Relaxed structures: Fm-3m CaS(100) on I-42m Cu2CdGeSe4(001)

2 cells of CaS(100) on 1 of Cu2CdGeSe4(001), with [010] along [100]; the film is strained by +1.2% and +1.2% in the plane and −0.2% along its normal. The learned potential PET-MAD placed the film on the substrate, for up to three pairs of terminations. DFT then relaxed up to 6 Å on each side of the interface, with the rest of the substrate held and the rest of the film rigid, and the same atoms of each slab alone.

The strained slab of Fm-3m CaS(100) alone (14 Ca and 14 S atoms), relaxed in r2SCAN+rVV10:
28
Lattice="5.754 0 0 0 5.754 0 0 0 30.24" pbc="T T F"
S 3.95 1.148 6.609
S 1.073 4.025 6.609
Ca 1.073 1.147 6.703
Ca 3.95 4.024 6.703
Ca 3.949 1.148 9.445
Ca 1.072 4.024 9.445
S 1.072 1.148 9.467
S 3.949 4.025 9.467
Ca 1.071 1.148 12.284
S 3.948 1.148 12.284
S 1.071 4.025 12.284
Ca 3.948 4.025 12.284
S 1.071 1.148 15.121
Ca 3.948 1.148 15.121
Ca 1.071 4.025 15.121
S 3.948 4.025 15.121
Ca 1.071 1.148 17.957
S 3.948 1.148 17.957
S 1.071 4.025 17.957
Ca 3.948 4.025 17.957
S 1.072 1.149 20.77
Ca 3.952 1.149 20.804
Ca 1.075 4.026 20.804
S 3.949 4.026 20.77
Ca 1.075 1.147 23.548
Ca 3.952 4.024 23.548
S 3.952 1.149 23.631
S 1.075 4.026 23.631
